Relaxed surfaces of ScNbO4 (P2/c)

Miller indices refer to the conventional cell with roughly a = 4.8 Å, b = 5.7 Å, c = 5.1 Å, beta = 90.9°. A slab's termination, or an adsorbate's site, needn't be the most stable one. Unless it was free, the lattice is the bulk crystal's, which may come from another functional.

A (010) slab (4 Nb, 16 O and 4 Sc atoms), relaxed in RPBE:
24
Lattice="4.873 0 0 -0.0874 5.1597 0 0 0 25.1485" pbc="T T F"
O 1.225 2.865 7.426
O 3.517 4.874 7.426
Sc -0.022 1.29 8.054
Nb 2.371 3.87 8.498
O 1.331 0.264 9.059
O 3.498 2.316 9.059
O 1.31 2.859 10.282
O 3.432 4.881 10.282
Nb 2.415 1.29 10.766
Sc -0.066 3.87 11.478
O 1.152 0.47 11.905
O 3.677 2.11 11.905
O 1.108 3.05 13.243
O 3.634 4.69 13.243
Sc -0.022 1.29 13.67
Nb 2.371 3.87 14.383
O 1.353 0.279 14.867
O 3.476 2.301 14.867
O 1.288 2.844 16.089
O 3.454 4.896 16.089
Nb 2.415 1.29 16.65
Sc -0.066 3.87 17.094
O 1.269 0.286 17.723
O 3.56 2.294 17.723

A (010) slab with H added as an adsorbate (1 H, 8 Nb, 32 O and 8 Sc atoms, net moment 1 μB), relaxed in RPBE with the first 30 atoms held:
49
Lattice="4.7856 5.1597 0 -4.9603 5.1597 0 0 0 25.1485" pbc="T T F"
O 1.225 2.865 6.176
O -1.356 4.874 6.176
O 3.517 4.874 6.176
O 1.138 8.025 6.176
Sc -0.022 1.29 6.804
Sc -0.109 6.45 6.804
Nb -2.502 3.87 7.248
Nb 2.371 3.87 7.248
O -1.375 2.316 7.809
O -3.629 5.424 7.809
O 1.244 5.424 7.809
O -1.462 7.476 7.809
O 1.31 2.859 9.032
O -1.441 4.881 9.032
O 3.432 4.881 9.032
O 1.222 8.018 9.032
Nb -2.546 6.45 9.516
Nb 2.327 6.45 9.516
Sc -0.066 3.87 10.228
Sc -0.153 9.03 10.228
O -1.196 2.11 10.655
O -3.808 5.63 10.655
O 1.065 5.63 10.655
O -1.283 7.27 10.655
O 1.108 3.05 11.993
O -1.239 4.69 11.993
O 3.634 4.69 11.993
O 1.021 8.209 11.993
Sc -0.022 1.29 12.42
Sc -0.109 6.45 12.42
Nb 2.328 3.911 13.128
Nb -2.481 3.859 13.153
O -1.398 2.269 13.611
O -3.603 5.44 13.623
O 1.25 5.459 13.604
O -1.448 7.487 13.704
O 1.273 2.922 14.773
O 3.434 4.887 14.815
O -1.487 4.763 14.887
O 1.235 7.964 14.861
Nb -2.487 6.513 15.303
Nb 2.36 6.434 15.42
Sc -0.234 8.89 15.755
Sc -0.055 3.854 15.865
O -1.211 2.191 16.518
O 1.201 5.445 16.482
O -1.42 7.415 16.526
O -3.91 5.353 16.576
H 0.408 0.837 16.937
